Relaxed surfaces of Ba2WN2O2 (P21/c)

Miller indices refer to the conventional cell with roughly a = 6.3 Å, b = 7.9 Å, c = 12.1 Å, beta = 117.5°. A slab's termination, or an adsorbate's site, needn't be the most stable one. Unless it was free, the lattice is the bulk crystal's, which may come from another functional.

A (010) slab (16 Ba, 16 N, 16 O and 8 W atoms), relaxed in r2SCAN:
56
Lattice="6.2631 0 0 -0.526 10.7885 0 0 0 31.7027" pbc="T T F"
O 0.557 10.523 8.109
Ba 1.322 2.263 8.315
N 2.701 4.118 9.427
Ba 1.359 6.512 9.36
N 5.055 5.883 9.558
O 5.562 2.874 9.736
W 1.196 9.99 9.741
O 2.734 8.947 9.818
W 4.39 4.32 10.107
N 2.087 0.791 10.563
Ba 4.845 0.43 10.734
N -0.075 9.168 10.729
Ba 4.251 7.509 11.737
O 1.584 6.098 11.84
O 4.175 4.514 11.93
Ba 1.489 3.273 12.009
Ba 0.934 10.112 13.19
N 3.727 10.171 13.27
N 6.011 1.668 13.387
W 1.218 6.38 13.629
O -0.237 7.526 13.847
O 3.062 2.083 13.933
W 4.538 0.952 14.136
N 0.857 4.786 14.413
N 2.718 7.005 14.412
Ba 4.306 4.641 14.563
Ba 4.493 8.606 15.766
O 0.831 10.183 15.795
O 4.906 0.605 15.907
Ba 1.244 2.183 15.936
Ba 1.431 6.148 17.139
N 3.019 3.784 17.29
N 4.88 6.002 17.29
W 1.199 9.837 17.566
O 2.675 8.706 17.769
O 5.974 3.262 17.856
W 4.519 4.409 18.074
N -0.274 9.12 18.316
N 2.01 0.618 18.432
Ba 4.803 0.677 18.513
Ba 4.248 7.516 19.694
O 1.562 6.275 19.773
O 4.153 4.691 19.863
Ba 1.486 3.279 19.966
N 5.812 1.62 20.974
Ba 0.892 10.358 20.969
N 3.65 9.998 21.14
W 1.347 6.469 21.596
O 3.003 1.841 21.885
W 4.541 0.798 21.962
O 0.175 7.914 21.966
N 0.682 4.906 22.145
Ba 4.378 4.276 22.343
N 3.036 6.67 22.276
Ba 4.415 8.525 23.388
O 5.18 0.265 23.594

A (011) slab (16 Ba, 16 N, 16 O and 8 W atoms), relaxed in r2SCAN with the first 24 atoms held:
56
Lattice="6.2631 0 0 -0.526 13.3478 0 0 0 29.3593" pbc="T T F"
Ba 1.955 3.891 12.08
N 5.402 3.893 12.254
W 4.574 11.338 12.758
Ba 1.439 9.403 12.926
N 4.256 9.568 12.981
Ba 4.668 6.621 13.331
Ba 1.799 0.034 13.451
N 3.585 2.15 13.677
W 5.084 3.138 13.871
O 2.036 5.326 14.253
O 0.261 2.06 14.38
O 4.905 12.108 14.401
O 0.265 7.731 14.979
O 1.358 11.031 14.958
O 4.753 4.465 15.107
W 1.705 6.654 15.489
N 3.205 7.641 15.682
Ba 4.99 9.757 15.909
Ba 2.121 3.17 16.028
N 2.533 0.223 16.378
Ba 5.35 0.388 16.433
W 1.689 11.801 16.601
N 1.388 5.899 17.105
Ba 4.834 5.901 17.279
O 2.456 0.535 8.369
O 0.458 6.94 8.819
O 0.046 2.627 8.888
W 1.717 1.924 9.314
Ba 5.064 4.833 9.366
N 2.966 3.189 9.687
Ba 1.553 11.868 9.822
N 2.077 9.114 10.142
W 1.611 7.356 10.186
Ba 4.777 8.805 10.296
O 3.294 6.531 10.501
Ba 4.855 1.397 10.823
N 1.36 1.146 10.918
N 0.554 7.192 11.642
N -0.23 11.427 11.703
O 3.14 12.144 11.866
O 3.123 10.995 17.493
N -0.028 2.6 17.717
N 0.23 11.712 17.656
N 5.429 8.645 18.441
Ba 1.935 8.394 18.536
O 3.495 3.26 18.859
Ba 2.013 0.986 19.063
N 4.713 0.678 19.217
W 5.178 2.436 19.173
Ba 4.71 11.271 19.538
N 3.823 6.602 19.672
Ba 1.725 4.958 19.994
W 5.072 7.868 20.046
O 0.068 2.851 20.54
O 0.48 7.164 20.471
O 4.333 9.256 20.991

A (001) slab (8 Ba, 8 N, 8 O and 4 W atoms), relaxed in r2SCAN with the first 14 atoms held:
28
Lattice="6.2631 0 0 0 7.8595 0 0 0 25.5715" pbc="T T F"
N 4.782 1.378 10.706
O 1.884 3.838 10.688
Ba 1.965 1.237 10.807
W 2.215 5.619 11.033
N 0.716 6.357 11.717
O 3.655 5.841 12.204
Ba 5.516 3.856 12.277
Ba 5.194 7.785 13.294
O 0.791 1.912 13.368
N 3.731 2.427 13.854
W 2.231 1.689 14.538
Ba 2.481 5.167 14.764
N 5.928 5.308 14.865
O 2.562 7.768 14.884
Ba 1.579 3.85 8.067
N 0.057 1.578 8.311
O 3.331 2.168 8.287
W 4.943 2.342 9.158
O 5.449 4.125 9.431
N 2.521 6.393 9.44
Ba 5.363 6.837 9.466
O 5.261 0.195 16.141
N 1.925 2.463 16.132
Ba 5.347 2.907 16.105
W 5.767 6.272 16.414
N 4.39 5.508 17.261
O 1.116 6.098 17.285
Ba 2.868 7.78 17.504

A (100) slab (16 Ba, 16 N, 16 O and 8 W atoms), relaxed in r2SCAN with the first 28 atoms held:
56
Lattice="7.8595 0 0 0 12.2191 0 0 0 26.6667" pbc="T T F"
W 1.689 3.128 11.398
W 2.241 9.238 11.398
O 5.841 0.398 11.56
O 5.948 6.508 11.56
Ba 5.167 3.21 11.725
Ba 6.623 9.32 11.725
O 7.768 3.278 11.853
N 2.551 4.657 11.851
O 4.022 9.387 11.853
N 1.378 10.766 11.851
N 2.427 1.82 12.401
N 1.503 7.93 12.401
Ba 0.074 5.699 13.237
Ba 3.856 11.809 13.237
Ba 7.785 0.639 13.43
Ba 4.004 6.748 13.43
N 5.432 4.518 14.266
N 6.357 10.627 14.266
N 5.308 1.681 14.815
O 0.092 3.06 14.814
N 6.481 7.791 14.815
O 3.838 9.17 14.814
Ba 2.693 3.127 14.942
Ba 1.237 9.237 14.942
O 2.018 5.939 15.107
O 1.912 12.049 15.107
W 6.17 3.21 15.268
W 5.619 9.319 15.268
Ba 7.421 3.457 8.226
Ba 4.368 9.566 8.226
N 6.909 1.143 8.88
N 4.88 7.253 8.88
O 7.746 5.992 9.001
O 4.044 12.102 9.001
N 5.34 4.508 9.468
N 6.449 10.617 9.468
Ba 1.443 0.008 9.562
O 1.775 2.856 9.56
Ba 2.486 6.118 9.562
O 2.155 8.966 9.56
W 5.762 0.035 9.719
W 6.027 6.145 9.719
W 1.832 0.193 16.948
W 2.097 6.302 16.948
Ba 5.373 0.22 17.105
O 6.085 3.481 17.107
Ba 6.416 6.33 17.105
O 5.705 9.591 17.107
N 2.519 1.83 17.199
N 1.41 7.939 17.199
O 0.114 0.346 17.666
O 3.816 6.455 17.666
N 0.951 5.194 17.787
N 2.979 11.304 17.787
Ba 0.439 2.881 18.441
Ba 3.491 8.991 18.441

A (010) slab (24 Ba, 24 N, 24 O and 12 W atoms), relaxed in r2SCAN with the first 32 atoms held:
84
Lattice="6.2631 0 0 -0.526 10.7885 0 0 0 39.5622" pbc="T T F"
Ba 4.464 8.6 15.777
O 0.832 10.189 15.759
O 4.905 0.599 15.943
Ba 1.273 2.189 15.925
Ba 1.429 6.113 17.088
N 4.876 6.012 17.23
N 3.059 3.766 17.354
W 1.163 9.844 17.54
O 2.603 8.673 17.763
O 5.998 3.279 17.87
W 4.558 4.45 18.092
N -0.336 9.16 18.278
N 2.007 0.618 18.403
Ba 4.824 0.718 18.544
O 1.51 5.993 19.689
Ba 4.142 7.583 19.707
Ba 1.595 3.206 19.855
O 4.227 4.795 19.873
Ba 0.913 10.07 21.018
N 3.73 10.171 21.159
N 6.073 1.629 21.284
W 1.179 6.339 21.47
O -0.261 7.51 21.693
O 3.134 2.115 21.799
W 4.574 0.945 22.022
N 2.679 7.023 22.208
N 0.862 4.777 22.332
Ba 4.308 4.676 22.474
Ba 4.464 8.6 23.637
O 0.832 10.189 23.619
O 4.905 0.599 23.803
Ba 1.273 2.189 23.785
O 0.573 10.514 8.103
Ba 1.319 2.252 8.317
Ba 1.359 6.499 9.348
N 2.705 4.103 9.427
N 5.057 5.869 9.544
W 1.197 9.98 9.74
O 5.566 2.862 9.75
O 2.733 8.935 9.829
W 4.393 4.311 10.107
N 2.084 0.778 10.568
N -0.084 9.159 10.718
Ba 4.843 0.421 10.753
Ba 4.248 7.496 11.73
O 1.571 6.076 11.823
O 4.177 4.522 11.928
Ba 1.504 3.258 12.011
Ba 0.943 10.09 13.184
N 3.739 10.178 13.289
N 6.038 1.662 13.425
W 1.213 6.37 13.61
O -0.253 7.5 13.841
O 3.095 2.099 13.947
W 4.556 0.952 14.165
N 0.88 4.778 14.415
N 2.709 7.019 14.375
Ba 4.318 4.654 14.569
Ba 1.419 6.135 24.994
N 4.857 6.01 25.147
N 3.028 3.769 25.188
W 1.181 9.836 25.397
O 2.642 8.689 25.615
O 5.99 3.289 25.721
W 4.525 4.419 25.952
N -0.301 9.127 26.137
N 1.998 0.61 26.273
Ba 4.794 0.699 26.379
O 1.56 6.267 27.634
Ba 4.233 7.531 27.551
O 4.166 4.713 27.74
Ba 1.489 3.292 27.833
N 5.821 1.63 28.844
Ba 0.894 10.367 28.809
N 3.653 10.01 28.994
W 1.344 6.478 29.456
O 3.004 1.854 29.733
W 4.54 0.809 29.822
O 0.172 7.927 29.812
N 0.68 4.919 30.018
N 3.032 6.685 30.135
Ba 4.378 4.289 30.214
Ba 4.418 8.536 31.245
O 5.164 0.275 31.459
